Relaxed structures: Cmc21 K2Se3(110) on Fm-3m Cs2TeCl6(111)

2 cells of K2Se3(110) on 2 of Cs2TeCl6(111), with [001] along [10-1]; the film is strained by −1.1% and −3.1% in the plane and +1.6% along its normal. The learned potential PET-MAD placed the film on the substrate, for up to three pairs of terminations. DFT then relaxed up to 6 Å on each side of the interface, with the rest of the substrate held and the rest of the film rigid, and the same atoms of each slab alone.

The interface (48 Cl, 16 Cs, 32 K, 48 Se and 8 Te atoms), relaxed in r2SCAN+rVV10:
152
Lattice="7.3418 0 0 0 12.7163 0 0 0 61.44" pbc="T T F"
Cl 1.823 1.06 6.699
Cl 5.518 1.053 6.703
Cl 3.67 4.254 6.692
Cl 1.847 7.411 6.703
Cl 5.494 7.418 6.699
Cl 7.341 10.613 6.692
Cs 0.005 4.24 6.772
Cs 3.676 10.598 6.772
Te 0.003 0.001 8.135
Te 3.674 6.359 8.135
Cl 0.001 2.074 9.643
Cl 1.874 5.322 9.643
Cl 5.471 5.323 9.644
Cl 3.671 8.432 9.643
Cl 1.8 11.681 9.644
Cl 5.545 11.68 9.643
Cs 3.676 2.125 9.713
Cs 0.005 8.483 9.713
Cs 0 0 12.697
Cl 3.671 0.037 12.724
Cl 1.868 3.16 12.724
Cl 5.474 3.16 12.724
Cl 0 6.395 12.724
Cs 3.671 6.358 12.697
Cl 1.803 9.519 12.724
Cl 5.539 9.519 12.724
Te 3.671 2.119 14.196
Te 0 8.477 14.196
Cl 1.868 1.078 15.668
Cl 5.474 1.078 15.668
Cs 0 4.239 15.695
Cl 3.671 4.202 15.668
Cl 1.803 7.436 15.668
Cl 5.539 7.436 15.668
Cl 0 10.56 15.668
Cs 3.671 10.597 15.695
Cs 3.671 2.119 18.692
Cl 0 2.157 18.718
Cl 1.803 5.28 18.718
Cl 5.539 5.28 18.718
Cs 0 8.477 18.692
Cl 3.671 8.515 18.718
Cl 1.868 11.638 18.718
Cl 5.474 11.638 18.718
Te 0 4.239 20.191
Te 3.671 10.597 20.191
Cs 0 0 21.689
Cl 1.803 3.198 21.663
Cl 5.539 3.198 21.663
Cl 0 6.321 21.663
Cs 3.671 6.358 21.689
Cl 1.868 9.556 21.663
Cl 5.474 9.556 21.663
Cl 3.671 12.679 21.663
Cl 5.48 1.019 24.743
Cl 1.758 1.085 24.731
Cs 0.009 4.277 24.675
Cl 1.943 7.387 24.73
Cl 5.474 7.375 24.723
Cs 3.662 10.63 24.703
Cl 7.323 10.692 24.706
Cl 3.705 4.277 24.818
Te 7.309 0.075 26.22
Te 3.711 6.399 26.279
Cs 0.033 8.549 27.448
Cl 7.24 2.213 27.533
Cl 3.715 8.522 27.625
Cl 1.827 5.37 27.705
Cl 1.841 11.763 27.685
Cs 3.593 2.194 27.808
Cl 5.546 5.395 27.79
Cl 5.583 11.746 27.834
K 0.327 5.375 30.573
K 0.393 11.855 30.571
Se 1.359 2.293 30.743
Se 1.064 8.674 30.783
Se 2.604 7.256 31.897
Se 2.772 0.871 32.025
Se 5.069 4.981 32.621
K 6.01 1.81 32.737
Se 5.095 11.375 32.661
K 5.86 8.148 32.751
K 2.338 3.515 33.841
K 2.317 9.867 33.817
Se 1.419 0.289 33.889
Se 1.404 6.656 33.858
Se 6.449 4.469 34.516
Se 6.469 10.809 34.541
Se 5.06 2.937 35.751
Se 5.047 9.3 35.763
K 3.989 6.127 35.902
K 3.999 12.487 35.9
K 0.292 1.188 36.888
K 0.292 7.546 36.888
Se 1.4 4.418 36.993
Se 1.4 10.777 36.993
Se 2.771 2.857 38.19
Se 2.771 9.215 38.19
K 6.003 3.81 38.875
K 6.003 10.168 38.875
Se 5.09 0.675 38.97
Se 5.09 7.033 38.97
Se 1.393 2.238 40.046
Se 1.393 8.596 40.046
K 2.341 5.438 40.117
K 2.341 11.796 40.117
Se 6.467 0.007 40.816
Se 6.467 6.365 40.816
Se 5.063 4.84 42.009
Se 5.063 11.198 42.009
K 3.965 1.703 42.109
K 3.965 8.061 42.109
K 0.292 3.078 43.128
K 0.292 9.436 43.128
Se 1.4 6.308 43.234
Se 1.4 12.666 43.234
Se 2.771 4.747 44.431
Se 2.771 11.105 44.431
K 6.003 5.7 45.115
K 6.003 12.058 45.115
Se 5.09 2.565 45.211
Se 5.09 8.923 45.211
Se 1.393 4.128 46.286
Se 1.393 10.486 46.286
K 2.341 0.97 46.358
K 2.341 7.328 46.358
Se 6.467 1.897 47.056
Se 6.467 8.255 47.056
Se 5.063 0.372 48.249
Se 5.063 6.73 48.249
K 3.965 3.593 48.349
K 3.965 9.951 48.349
K 0.292 4.968 49.369
K 0.292 11.326 49.369
Se 1.4 1.84 49.474
Se 1.4 8.198 49.474
Se 2.762 0.286 50.702
Se 2.762 6.644 50.702
K 5.984 1.234 51.381
Se 5.073 4.433 51.419
K 5.984 7.592 51.381
Se 5.073 10.791 51.419
K 2.234 2.944 52.535
K 2.234 9.303 52.535
Se 1.391 6.09 52.579
Se 1.391 12.448 52.579
Se 6.287 3.762 53.367
Se 6.287 10.12 53.367
K 4.094 5.809 54.503
K 4.094 12.167 54.503
Se 4.717 2.603 54.701
Se 4.717 8.961 54.701

The strained slab of Cmc21 K2Se3(110) alone (32 K and 48 Se atoms), relaxed in r2SCAN+rVV10:
80
Lattice="7.3418 0 0 0 12.7163 0 0 0 38.4" pbc="T T F"
Se 1.122 2.166 7.163
Se 1.124 8.524 7.164
K 0.425 5.321 7.316
K 0.424 11.679 7.316
Se 2.655 0.935 8.479
Se 2.657 7.294 8.48
K 5.931 1.828 9.28
Se 5.074 5.04 9.266
K 5.934 8.186 9.28
Se 5.073 11.397 9.266
Se 1.412 0.323 10.418
K 2.341 3.508 10.429
Se 1.412 6.681 10.419
K 2.342 9.866 10.43
Se 6.478 4.453 11.118
Se 6.478 10.811 11.118
Se 5.076 2.92 12.329
Se 5.076 9.278 12.329
K 3.996 6.122 12.47
K 3.996 12.48 12.469
K 0.306 1.139 13.463
K 0.306 7.497 13.463
Se 1.414 4.369 13.569
Se 1.414 10.727 13.569
Se 2.785 2.808 14.766
Se 2.785 9.166 14.766
Se 5.103 0.626 15.546
K 6.017 3.76 15.45
Se 5.103 6.984 15.546
K 6.017 10.119 15.45
Se 1.407 2.189 16.621
Se 1.407 8.547 16.621
K 2.354 5.389 16.693
K 2.354 11.747 16.693
Se 6.481 6.316 17.391
Se 6.481 12.674 17.391
Se 5.077 4.791 18.584
Se 5.077 11.149 18.584
K 3.979 1.654 18.684
K 3.979 8.012 18.684
K 0.306 3.029 19.703
K 0.306 9.387 19.703
Se 1.414 6.259 19.809
Se 1.414 12.617 19.809
Se 2.785 4.698 21.006
Se 2.785 11.056 21.006
K 6.017 5.651 21.691
K 6.017 12.009 21.691
Se 5.103 2.516 21.786
Se 5.103 8.874 21.786
K 2.354 0.921 22.933
Se 1.407 4.079 22.862
K 2.354 7.279 22.933
Se 1.407 10.437 22.862
Se 6.481 1.848 23.632
Se 6.481 8.206 23.632
Se 5.077 0.323 24.825
Se 5.077 6.681 24.825
K 3.979 3.544 24.925
K 3.979 9.902 24.925
K 0.306 4.919 25.944
K 0.306 11.277 25.944
Se 1.414 1.791 26.05
Se 1.414 8.149 26.05
Se 2.776 0.237 27.277
Se 2.776 6.595 27.277
K 5.998 1.185 27.956
Se 5.087 4.384 27.994
K 5.998 7.543 27.956
Se 5.087 10.742 27.994
K 2.248 2.895 29.11
K 2.248 9.254 29.11
Se 1.405 6.041 29.155
Se 1.405 12.399 29.155
Se 6.301 3.713 29.942
Se 6.301 10.071 29.942
K 4.108 5.76 31.078
K 4.108 12.118 31.078
Se 4.731 2.554 31.276
Se 4.731 8.912 31.276
